Relaxed structures from a DFT study of these cases:
- Mo in place of one Cu atom 1.0 Å below the Al-terminated θ-CuAl2(001) surface
- Mo in place of one Cu atom 3.5 Å below the Al-terminated θ-CuAl2(001) surface

They can include metastable forms, forms that only their symmetry keeps from distorting, and reference structures, such as a clean host or a free molecule. Many lattices were held, and may come from another functional. Learned potentials proposed many of the starting structures, and made any amorphous part.

A slab (48 Al, 19 Cu and 1 Mo atoms), relaxed in rev-vdW-DF2 with the first 24 atoms held:
68
Lattice="8.5418 0 0 0 8.5418 0 0 0 25.7" pbc="T T F"
Al 2.135 0.783 5.5
Al 5.054 2.135 5.5
Al 7.758 2.135 5.5
Al 2.135 3.488 5.5
Al 6.406 5.054 5.5
Al 0.783 6.406 5.5
Al 3.488 6.406 5.5
Al 6.406 7.758 5.5
Cu 0 0 6.717
Cu 4.271 0 6.717
Cu 0 4.271 6.717
Cu 4.271 4.271 6.717
Al 6.406 0.783 7.934
Al 0.783 2.135 7.934
Al 3.488 2.135 7.934
Al 6.406 3.488 7.934
Al 2.135 5.054 7.934
Al 5.054 6.406 7.934
Al 7.758 6.406 7.934
Al 2.135 7.758 7.934
Cu 0 0 9.15
Cu 4.271 0 9.15
Cu 0 4.271 9.15
Cu 4.271 4.271 9.15
Al 2.148 3.507 10.345
Al 6.403 5.05 10.338
Al 0.762 6.427 10.347
Al 2.123 0.793 10.359
Al 5.046 2.129 10.373
Al 7.765 2.135 10.352
Al 3.479 6.395 10.359
Al 6.408 7.772 10.362
Cu 8.538 0.033 11.573
Cu 0.01 4.274 11.559
Cu 4.287 4.27 11.565
Cu 4.247 8.528 11.563
Al 2.17 5.061 12.74
Al 7.722 6.439 12.696
Al 6.385 0.79 12.765
Al 0.794 2.132 12.789
Al 3.493 2.129 12.796
Al 6.415 3.472 12.76
Al 5.065 6.394 12.781
Al 2.099 7.779 12.781
Cu 8.494 0.062 14.043
Cu 4.312 4.226 13.994
Cu 0.028 4.286 13.956
Cu 4.226 8.517 13.98
Al 0.77 6.457 14.945
Al 6.347 7.782 15.126
Al 5.071 2.036 15.166
Al 7.827 2.229 15.243
Al 2.176 3.486 15.176
Al 6.468 5.029 15.19
Al 3.586 6.302 15.16
Al 2.076 0.718 15.261
Cu 4.421 4.146 16.461
Cu 4.096 8.395 16.481
Mo 0.175 4.518 16.632
Cu 8.492 8.504 16.618
Al 1.8 6.946 17.385
Al 0.902 2.145 17.497
Al 6.581 3.327 17.522
Al 6.256 0.6 17.579
Al 7.21 6.435 17.587
Al 3.822 2.005 17.677
Al 4.501 6.318 17.824
Al 2.44 4.379 17.908

A slab (48 Al, 19 Cu and 1 Mo atoms), relaxed in rev-vdW-DF2 with the first 24 atoms held:
68
Lattice="8.5418 0 0 0 8.5418 0 0 0 25.7" pbc="T T F"
Al 2.135 0.783 5.5
Al 5.054 2.135 5.5
Al 7.758 2.135 5.5
Al 2.135 3.488 5.5
Al 6.406 5.054 5.5
Al 0.783 6.406 5.5
Al 3.488 6.406 5.5
Al 6.406 7.758 5.5
Cu 0 0 6.717
Cu 4.271 0 6.717
Cu 0 4.271 6.717
Cu 4.271 4.271 6.717
Al 6.406 0.783 7.934
Al 0.783 2.135 7.934
Al 3.488 2.135 7.934
Al 6.406 3.488 7.934
Al 2.135 5.054 7.934
Al 5.054 6.406 7.934
Al 7.758 6.406 7.934
Al 2.135 7.758 7.934
Cu 0 0 9.15
Cu 4.271 0 9.15
Cu 0 4.271 9.15
Cu 4.271 4.271 9.15
Al 7.78 2.125 10.348
Al 2.146 3.509 10.348
Al 6.396 5.032 10.349
Al 0.762 6.416 10.348
Al 2.121 0.792 10.353
Al 5.064 2.15 10.352
Al 3.479 6.39 10.353
Al 6.422 7.748 10.352
Cu 4.272 8.541 11.516
Cu 0.001 4.27 11.562
Cu 4.271 4.269 11.578
Cu 0.001 8.54 11.578
Al 6.428 0.804 12.758
Al 0.773 2.119 12.779
Al 3.465 2.154 12.758
Al 6.393 3.496 12.779
Al 2.15 5.041 12.78
Al 5.078 6.384 12.758
Al 7.771 6.417 12.78
Al 2.116 7.733 12.757
Cu 4.272 8.539 13.864
Cu 0.001 4.267 13.969
Cu 4.272 4.267 14.04
Cu 0.002 8.539 14.04
Al 2.145 0.751 15.11
Al 5.03 2.124 15.107
Al 3.517 6.41 15.108
Al 6.401 7.782 15.108
Al 7.788 2.127 15.221
Al 2.141 3.511 15.22
Al 6.404 5.022 15.22
Al 0.758 6.407 15.22
Cu 4.274 8.537 16.265
Mo 0.002 4.267 16.617
Cu 4.272 4.266 16.585
Cu 0.003 8.538 16.585
Al 1.077 2.158 17.595
Al 6.435 3.196 17.596
Al 2.11 5.34 17.597
Al 7.474 6.376 17.597
Al 6.296 0.376 17.674
Al 3.895 2.016 17.674
Al 4.655 6.514 17.673
Al 2.251 8.157 17.676

A slab (48 Al, 19 Cu and 1 Mo atoms), relaxed in rev-vdW-DF2 with the first 24 atoms held:
68
Lattice="8.5418 0 0 0 8.5418 0 0 0 25.7" pbc="T T F"
Al 2.135 0.783 5.5
Al 5.054 2.135 5.5
Al 7.758 2.135 5.5
Al 2.135 3.488 5.5
Al 6.406 5.054 5.5
Al 0.783 6.406 5.5
Al 3.488 6.406 5.5
Al 6.406 7.758 5.5
Cu 0 0 6.717
Cu 4.271 0 6.717
Cu 0 4.271 6.717
Cu 4.271 4.271 6.717
Al 6.406 0.783 7.934
Al 0.783 2.135 7.934
Al 3.488 2.135 7.934
Al 6.406 3.488 7.934
Al 2.135 5.054 7.934
Al 5.054 6.406 7.934
Al 7.758 6.406 7.934
Al 2.135 7.758 7.934
Cu 0 0 9.15
Cu 4.271 0 9.15
Cu 0 4.271 9.15
Cu 4.271 4.271 9.15
Al 7.759 2.139 10.343
Al 2.138 3.476 10.348
Al 0.782 6.407 10.335
Al 2.135 0.782 10.351
Al 5.054 2.13 10.369
Al 6.412 5.07 10.367
Al 3.478 6.414 10.36
Al 6.394 7.77 10.355
Cu 0.011 4.269 11.549
Cu 4.256 0.007 11.563
Cu 8.53 0.004 11.582
Cu 4.282 4.268 11.553
Al 3.502 2.168 12.745
Al 6.426 3.507 12.735
Al 2.186 5.06 12.681
Al 4.976 6.405 12.727
Al 6.423 0.812 12.785
Al 0.747 2.095 12.822
Al 7.726 6.436 12.777
Al 2.081 7.788 12.794
Cu 0.051 4.297 13.922
Cu 4.25 0.065 13.971
Cu 4.316 4.244 14.003
Mo 8.476 8.523 14.278
Al 2.214 0.923 15.027
Al 1.106 6.351 14.968
Al 6.221 7.633 15.006
Al 2.176 3.66 15.191
Al 6.419 4.938 15.181
Al 5.16 2.156 15.258
Al 8.005 2.332 15.323
Al 3.738 6.372 15.27
Cu 0.027 4.572 16.412
Cu 4.39 0.088 16.527
Cu 4.312 4.207 16.609
Cu 0.667 0.643 16.963
Al 8.044 6.968 16.992
Al 6.736 0.819 17.195
Al 3.02 2.091 17.365
Al 5.38 6.422 17.499
Al 2.407 7.528 17.464
Al 6.466 3.561 17.594
Al 2.17 4.928 17.703
Al 0.427 2.802 18.077

A slab (48 Al, 19 Cu and 1 Mo atoms), relaxed in rev-vdW-DF2 with the first 24 atoms held:
68
Lattice="8.5418 0 0 0 8.5418 0 0 0 25.7" pbc="T T F"
Al 2.135 0.783 5.5
Al 5.054 2.135 5.5
Al 7.758 2.135 5.5
Al 2.135 3.488 5.5
Al 6.406 5.054 5.5
Al 0.783 6.406 5.5
Al 3.488 6.406 5.5
Al 6.406 7.758 5.5
Cu 0 0 6.717
Cu 4.271 0 6.717
Cu 0 4.271 6.717
Cu 4.271 4.271 6.717
Al 6.406 0.783 7.934
Al 0.783 2.135 7.934
Al 3.488 2.135 7.934
Al 6.406 3.488 7.934
Al 2.135 5.054 7.934
Al 5.054 6.406 7.934
Al 7.758 6.406 7.934
Al 2.135 7.758 7.934
Cu 0 0 9.15
Cu 4.271 0 9.15
Cu 0 4.271 9.15
Cu 4.271 4.271 9.15
Al 2.132 3.468 10.349
Al 3.471 6.413 10.335
Al 2.129 0.774 10.356
Al 5.062 2.123 10.355
Al 7.768 2.138 10.355
Al 6.418 5.068 10.363
Al 0.773 6.412 10.351
Al 6.404 7.786 10.361
Cu 4.279 4.252 11.529
Cu 8.537 0.009 11.611
Cu 0.012 4.265 11.556
Cu 4.253 8.541 11.561
Al 3.491 2.145 12.74
Al 6.437 3.486 12.705
Al 2.188 5.071 12.658
Al 5.011 6.374 12.669
Al 6.434 0.799 12.811
Al 7.764 6.428 12.797
Al 2.068 7.813 12.845
Al 0.766 2.085 12.87
Cu 4.246 0.008 13.945
Cu 4.348 4.233 13.952
Cu 0.063 4.282 13.956
Mo 8.476 8.525 14.355
Al 1.075 6.305 14.947
Al 6.257 7.457 14.945
Al 2.234 3.615 15.032
Al 2.262 0.849 15.24
Al 5.054 2.128 15.191
Al 6.447 4.789 15.175
Al 3.71 6.296 15.24
Al 7.935 2.336 15.312
Cu 4.433 8.432 16.411
Cu 0.077 4.462 16.583
Cu 4.216 4.107 16.695
Cu 0.499 0.765 16.99
Al 8.177 6.979 17.045
Al 6.651 0.654 17.112
Al 5.545 6.218 17.399
Al 2.214 5.498 17.457
Al 1.807 2.787 17.555
Al 6.536 3.367 17.56
Al 2.438 8.145 17.78
Al 4.302 1.838 17.96
